Relaxed structures from a DFT study of CH3C(CH)CH3 adsorbed on Ru(10-15)

They can include metastable forms and reference structures, such as a clean host or a free molecule. Learned potentials proposed many of the starting structures, and made any amorphous part.

A slab (C4H7Ru80), relaxed in rev-vdW-DF2 with the first 40 atoms held:
91
Lattice="12.5651 0 0 -1.1695 10.7792 0 0 0 25" pbc="T T F"
Ru 6.883 0.747 6
Ru 6.591 3.442 6
Ru 6.299 6.136 6
Ru 6.006 8.831 6
Ru 0.308 0.034 6.134
Ru 0.016 2.728 6.134
Ru -0.276 5.423 6.134
Ru -0.569 8.118 6.134
Ru 4.544 1.856 6.803
Ru 4.252 4.551 6.803
Ru 3.96 7.246 6.803
Ru 3.667 9.941 6.803
Ru 10.535 1.143 6.937
Ru 10.242 3.838 6.937
Ru 9.95 6.533 6.937
Ru 9.657 9.227 6.937
Ru 2.498 0.271 7.607
Ru 2.205 2.966 7.607
Ru 1.913 5.661 7.607
Ru 1.621 8.355 7.607
Ru 8.196 2.252 7.741
Ru 7.903 4.947 7.741
Ru 7.611 7.642 7.741
Ru 7.318 10.337 7.741
Ru 0.159 1.381 8.411
Ru -0.134 4.075 8.411
Ru -0.426 6.77 8.411
Ru -0.718 9.465 8.411
Ru 6.149 0.667 8.544
Ru 5.857 3.362 8.544
Ru 5.564 6.057 8.544
Ru 5.272 8.752 8.544
Ru 10.385 2.49 9.214
Ru 10.092 5.185 9.214
Ru 9.8 7.88 9.214
Ru 9.508 10.574 9.214
Ru 3.81 1.777 9.348
Ru 3.518 4.471 9.348
Ru 3.225 7.166 9.348
Ru 2.933 9.861 9.348
Ru 8.356 0.905 10.02
Ru 8.057 3.603 10.008
Ru 7.766 6.298 10.008
Ru 7.467 8.991 10.01
Ru 1.768 0.192 10.112
Ru 1.471 2.888 10.11
Ru 1.184 5.582 10.113
Ru 0.886 8.274 10.107
Ru 5.996 2.027 10.799
Ru 5.708 4.707 10.793
Ru 5.418 7.414 10.794
Ru 5.12 10.095 10.793
Ru 11.969 1.298 10.936
Ru 11.679 3.995 10.933
Ru 11.383 6.69 10.935
Ru 11.094 9.383 10.933
Ru 3.929 0.418 11.607
Ru 3.627 3.116 11.643
Ru 3.041 8.504 11.643
Ru 9.633 2.411 11.733
Ru 9.333 5.102 11.747
Ru 3.346 5.812 11.655
Ru 9.045 7.8 11.742
Ru 8.755 10.488 11.739
Ru 1.583 1.532 12.317
Ru 1.284 4.231 12.326
Ru 0.991 6.919 12.324
Ru 0.705 9.618 12.317
Ru 7.576 0.833 12.472
Ru 7.272 3.547 12.462
Ru 6.971 6.215 12.465
Ru 6.658 8.903 12.48
Ru 11.892 2.653 13.079
Ru 11.594 5.348 13.08
Ru 11.305 8.046 13.079
Ru 11.014 10.738 13.081
Ru 5.038 4.644 13.228
Ru 4.741 7.326 13.232
Ru 5.291 1.981 13.276
Ru 4.437 9.949 13.289
H 8.084 0.724 14.482
C 5.351 0.479 14.798
H 4.347 0.345 15.244
H 8.188 2.385 15.198
C 7.681 1.413 15.277
C 6.176 1.531 15.29
H 8.028 0.918 16.207
H 6.108 3.427 16.338
C 5.66 2.422 16.401
H 4.567 2.526 16.371
H 5.937 2.002 17.387

A slab (C4H7Ru80), relaxed in rev-vdW-DF2 with the first 40 atoms held:
91
Lattice="12.5651 0 0 -1.1695 10.7792 0 0 0 25" pbc="T T F"
Ru 6.883 0.747 6
Ru 6.591 3.442 6
Ru 6.299 6.136 6
Ru 6.006 8.831 6
Ru 0.308 0.034 6.134
Ru 0.016 2.728 6.134
Ru -0.276 5.423 6.134
Ru -0.569 8.118 6.134
Ru 4.544 1.856 6.803
Ru 4.252 4.551 6.803
Ru 3.96 7.246 6.803
Ru 3.667 9.941 6.803
Ru 10.535 1.143 6.937
Ru 10.242 3.838 6.937
Ru 9.95 6.533 6.937
Ru 9.657 9.227 6.937
Ru 2.498 0.271 7.607
Ru 2.205 2.966 7.607
Ru 1.913 5.661 7.607
Ru 1.621 8.355 7.607
Ru 8.196 2.252 7.741
Ru 7.903 4.947 7.741
Ru 7.611 7.642 7.741
Ru 7.318 10.337 7.741
Ru 0.159 1.381 8.411
Ru -0.134 4.075 8.411
Ru -0.426 6.77 8.411
Ru -0.718 9.465 8.411
Ru 6.149 0.667 8.544
Ru 5.857 3.362 8.544
Ru 5.564 6.057 8.544
Ru 5.272 8.752 8.544
Ru 10.385 2.49 9.214
Ru 10.092 5.185 9.214
Ru 9.8 7.88 9.214
Ru 9.508 10.574 9.214
Ru 3.81 1.777 9.348
Ru 3.518 4.471 9.348
Ru 3.225 7.166 9.348
Ru 2.933 9.861 9.348
Ru 8.36 0.902 10.019
Ru 8.057 3.599 10.005
Ru 7.765 6.294 10.006
Ru 7.469 8.988 10.011
Ru 1.769 0.191 10.113
Ru 1.465 2.885 10.107
Ru 1.185 5.581 10.114
Ru 0.887 8.275 10.11
Ru 5.997 2.023 10.793
Ru 5.703 4.705 10.794
Ru 5.414 7.408 10.793
Ru 5.126 10.091 10.781
Ru 11.967 1.297 10.934
Ru 11.676 3.997 10.932
Ru 11.384 6.687 10.934
Ru 11.094 9.383 10.933
Ru 3.93 0.429 11.635
Ru 3.602 3.131 11.62
Ru 3.036 8.498 11.637
Ru 9.63 2.408 11.739
Ru 9.333 5.098 11.744
Ru 3.351 5.816 11.656
Ru 9.042 7.797 11.744
Ru 8.759 10.483 11.738
Ru 1.578 1.533 12.318
Ru 1.28 4.232 12.325
Ru 0.99 6.921 12.326
Ru 0.705 9.62 12.32
Ru 7.58 0.822 12.491
Ru 7.269 3.554 12.458
Ru 6.965 6.204 12.466
Ru 6.689 8.871 12.464
Ru 11.888 2.652 13.078
Ru 11.59 5.348 13.081
Ru 11.304 8.045 13.079
Ru 11.012 10.736 13.082
Ru 5.031 4.625 13.227
Ru 4.738 7.314 13.227
Ru 5.337 1.944 13.251
Ru 4.418 9.985 13.262
H 7.662 0.944 14.449
C 6.504 0.797 14.471
H 4.019 0.246 15.421
C 4.98 10.532 15.375
H 6.989 9.724 15.54
C 3.623 10.547 16.043
C 6.044 9.75 16.103
H 5.72 8.713 16.279
H 3.294 9.528 16.299
H 4.855 0.343 16.986
H 6.237 10.206 17.091

A slab (C4H7Ru80), relaxed in rev-vdW-DF2 with the first 40 atoms held:
91
Lattice="12.5651 0 0 -1.1695 10.7792 0 0 0 25" pbc="T T F"
Ru 6.883 0.747 6
Ru 6.591 3.442 6
Ru 6.299 6.136 6
Ru 6.006 8.831 6
Ru 0.308 0.034 6.134
Ru 0.016 2.728 6.134
Ru -0.276 5.423 6.134
Ru -0.569 8.118 6.134
Ru 4.544 1.856 6.803
Ru 4.252 4.551 6.803
Ru 3.96 7.246 6.803
Ru 3.667 9.941 6.803
Ru 10.535 1.143 6.937
Ru 10.242 3.838 6.937
Ru 9.95 6.533 6.937
Ru 9.657 9.227 6.937
Ru 2.498 0.271 7.607
Ru 2.205 2.966 7.607
Ru 1.913 5.661 7.607
Ru 1.621 8.355 7.607
Ru 8.196 2.252 7.741
Ru 7.903 4.947 7.741
Ru 7.611 7.642 7.741
Ru 7.318 10.337 7.741
Ru 0.159 1.381 8.411
Ru -0.134 4.075 8.411
Ru -0.426 6.77 8.411
Ru -0.718 9.465 8.411
Ru 6.149 0.667 8.544
Ru 5.857 3.362 8.544
Ru 5.564 6.057 8.544
Ru 5.272 8.752 8.544
Ru 10.385 2.49 9.214
Ru 10.092 5.185 9.214
Ru 9.8 7.88 9.214
Ru 9.508 10.574 9.214
Ru 3.81 1.777 9.348
Ru 3.518 4.471 9.348
Ru 3.225 7.166 9.348
Ru 2.933 9.861 9.348
Ru 8.348 0.905 10.008
Ru 8.055 3.603 10.009
Ru 7.757 6.297 9.998
Ru 7.471 8.988 10.011
Ru 1.768 0.188 10.115
Ru 1.479 2.886 10.112
Ru 1.186 5.582 10.126
Ru 0.89 8.272 10.131
Ru 6.007 2.016 10.793
Ru 5.711 4.711 10.796
Ru 5.416 7.405 10.797
Ru 5.125 10.102 10.794
Ru 11.961 1.303 10.938
Ru 11.669 3.976 10.908
Ru 11.369 6.673 10.92
Ru 11.082 9.398 10.916
Ru 3.921 0.426 11.646
Ru 3.63 3.121 11.649
Ru 3.341 5.817 11.647
Ru 3.049 8.511 11.65
Ru 9.631 2.412 11.741
Ru 9.338 5.097 11.745
Ru 9.049 7.803 11.739
Ru 8.755 10.488 11.742
Ru 1.57 1.535 12.321
Ru 1.304 4.195 12.306
Ru 0.697 9.651 12.316
Ru 0.995 6.93 12.354
Ru 7.549 0.821 12.471
Ru 7.258 3.516 12.472
Ru 6.968 6.21 12.47
Ru 6.672 8.909 12.472
Ru 11.887 2.674 13.086
Ru 11.556 5.301 13.13
Ru 11.249 8.092 13.125
Ru 11.004 10.759 13.086
Ru 5.32 1.94 13.227
Ru 5.029 4.639 13.229
Ru 4.742 7.331 13.231
Ru 4.443 10.025 13.228
C -0.124 6.716 14.3
H 1.035 6.815 14.323
C -0.747 7.623 15.219
H 9.917 6.545 15.284
H 0.997 8.907 15.43
C 10.527 7.222 15.902
C 0.094 8.616 15.987
H 9.922 8.106 16.155
H -0.481 9.529 16.209
H 10.759 6.694 16.846
H 0.405 8.181 16.954

A slab (C4H7Ru80), relaxed in rev-vdW-DF2 with the first 40 atoms held:
91
Lattice="12.5651 0 0 -1.1695 10.7792 0 0 0 25" pbc="T T F"
Ru 6.883 0.747 6
Ru 6.591 3.442 6
Ru 6.299 6.136 6
Ru 6.006 8.831 6
Ru 0.308 0.034 6.134
Ru 0.016 2.728 6.134
Ru -0.276 5.423 6.134
Ru -0.569 8.118 6.134
Ru 4.544 1.856 6.803
Ru 4.252 4.551 6.803
Ru 3.96 7.246 6.803
Ru 3.667 9.941 6.803
Ru 10.535 1.143 6.937
Ru 10.242 3.838 6.937
Ru 9.95 6.533 6.937
Ru 9.657 9.227 6.937
Ru 2.498 0.271 7.607
Ru 2.205 2.966 7.607
Ru 1.913 5.661 7.607
Ru 1.621 8.355 7.607
Ru 8.196 2.252 7.741
Ru 7.903 4.947 7.741
Ru 7.611 7.642 7.741
Ru 7.318 10.337 7.741
Ru 0.159 1.381 8.411
Ru -0.134 4.075 8.411
Ru -0.426 6.77 8.411
Ru -0.718 9.465 8.411
Ru 6.149 0.667 8.544
Ru 5.857 3.362 8.544
Ru 5.564 6.057 8.544
Ru 5.272 8.752 8.544
Ru 10.385 2.49 9.214
Ru 10.092 5.185 9.214
Ru 9.8 7.88 9.214
Ru 9.508 10.574 9.214
Ru 3.81 1.777 9.348
Ru 3.518 4.471 9.348
Ru 3.225 7.166 9.348
Ru 2.933 9.861 9.348
Ru 8.346 0.908 10.011
Ru 8.058 3.605 10.006
Ru 7.764 6.297 10.005
Ru 7.479 8.998 10.021
Ru 1.764 0.192 10.11
Ru 1.477 2.887 10.114
Ru 1.172 5.581 10.107
Ru 0.891 8.275 10.114
Ru 6 2.012 10.791
Ru 5.702 4.713 10.792
Ru 5.415 7.397 10.794
Ru 5.117 10.106 10.802
Ru 11.97 1.302 10.933
Ru 11.676 3.993 10.933
Ru 11.387 6.688 10.932
Ru 11.089 9.382 10.934
Ru 3.91 0.435 11.634
Ru 3.313 5.797 11.623
Ru 3.05 8.503 11.627
Ru 9.627 2.41 11.742
Ru 3.642 3.124 11.655
Ru 9.335 5.109 11.743
Ru 9.041 7.802 11.739
Ru 8.754 10.504 11.739
Ru 1.575 1.534 12.326
Ru 1.281 4.224 12.325
Ru 0.995 6.923 12.322
Ru 0.696 9.613 12.317
Ru 7.563 0.865 12.463
Ru 7.258 3.517 12.467
Ru 6.982 6.175 12.459
Ru 6.718 8.898 12.492
Ru 11.884 2.653 13.081
Ru 11.594 5.35 13.079
Ru 11.302 8.043 13.081
Ru 11.012 10.738 13.079
Ru 5.325 1.971 13.222
Ru 5.032 4.647 13.227
Ru 4.755 7.325 13.252
Ru 4.417 10.06 13.28
C 5.657 8.671 14.499
H 6.806 8.714 14.535
H 2.933 9.737 14.764
C 5.073 9.674 15.331
C 3.606 9.568 15.669
H 6.912 10.748 15.706
H 3.321 8.558 16.004
H 6.609 0.82 16.243
C 5.917 10.611 16.153
H 3.301 10.324 16.406
H 6.046 10.21 17.174

A slab (C4H7Ru80), relaxed in rev-vdW-DF2 with the first 40 atoms held:
91
Lattice="12.5651 0 0 -1.1695 10.7792 0 0 0 25" pbc="T T F"
Ru 6.883 0.747 6
Ru 6.591 3.442 6
Ru 6.299 6.136 6
Ru 6.006 8.831 6
Ru 0.308 0.034 6.134
Ru 0.016 2.728 6.134
Ru -0.276 5.423 6.134
Ru -0.569 8.118 6.134
Ru 4.544 1.856 6.803
Ru 4.252 4.551 6.803
Ru 3.96 7.246 6.803
Ru 3.667 9.941 6.803
Ru 10.535 1.143 6.937
Ru 10.242 3.838 6.937
Ru 9.95 6.533 6.937
Ru 9.657 9.227 6.937
Ru 2.498 0.271 7.607
Ru 2.205 2.966 7.607
Ru 1.913 5.661 7.607
Ru 1.621 8.355 7.607
Ru 8.196 2.252 7.741
Ru 7.903 4.947 7.741
Ru 7.611 7.642 7.741
Ru 7.318 10.337 7.741
Ru 0.159 1.381 8.411
Ru -0.134 4.075 8.411
Ru -0.426 6.77 8.411
Ru -0.718 9.465 8.411
Ru 6.149 0.667 8.544
Ru 5.857 3.362 8.544
Ru 5.564 6.057 8.544
Ru 5.272 8.752 8.544
Ru 10.385 2.49 9.214
Ru 10.092 5.185 9.214
Ru 9.8 7.88 9.214
Ru 9.508 10.574 9.214
Ru 3.81 1.777 9.348
Ru 3.518 4.471 9.348
Ru 3.225 7.166 9.348
Ru 2.933 9.861 9.348
Ru 8.347 0.908 10.01
Ru 8.05 3.599 9.997
Ru 7.764 6.293 10.01
Ru 7.471 8.991 10.008
Ru 1.768 0.194 10.116
Ru 1.474 2.889 10.131
Ru 1.186 5.58 10.125
Ru 0.895 8.276 10.112
Ru 6.003 2.013 10.795
Ru 5.709 4.708 10.797
Ru 5.417 7.405 10.796
Ru 5.13 10.101 10.793
Ru 11.962 1.283 10.916
Ru 11.659 4.006 10.92
Ru 11.374 6.705 10.908
Ru 11.085 9.377 10.938
Ru 3.922 0.425 11.648
Ru 3.632 3.12 11.648
Ru 3.342 5.815 11.648
Ru 3.045 8.509 11.647
Ru 9.635 2.404 11.737
Ru 9.336 5.109 11.747
Ru 9.047 7.795 11.739
Ru 8.753 10.498 11.744
Ru 1.581 1.501 12.316
Ru 1.005 6.96 12.306
Ru 0.693 9.613 12.321
Ru 1.29 4.221 12.353
Ru 7.55 0.818 12.473
Ru 7.26 3.512 12.47
Ru 6.965 6.211 12.471
Ru 6.672 8.905 12.471
Ru 11.846 2.596 13.125
Ru 11.547 5.387 13.13
Ru 11.307 8.024 13.087
Ru 11.01 10.716 13.085
Ru 5.323 1.944 13.228
Ru 5.032 4.636 13.231
Ru 4.737 7.328 13.23
Ru 4.443 10.023 13.226
C 0.152 4.195 14.299
H 1.305 4.348 14.324
C -0.261 3.174 15.217
H 10.216 3.816 15.289
H 1.719 2.297 15.422
C 10.958 3.284 15.903
C 0.776 2.383 15.981
H 0.413 1.367 16.201
H 10.559 2.29 16.154
H 11.073 3.846 16.85
H 0.987 2.872 16.951
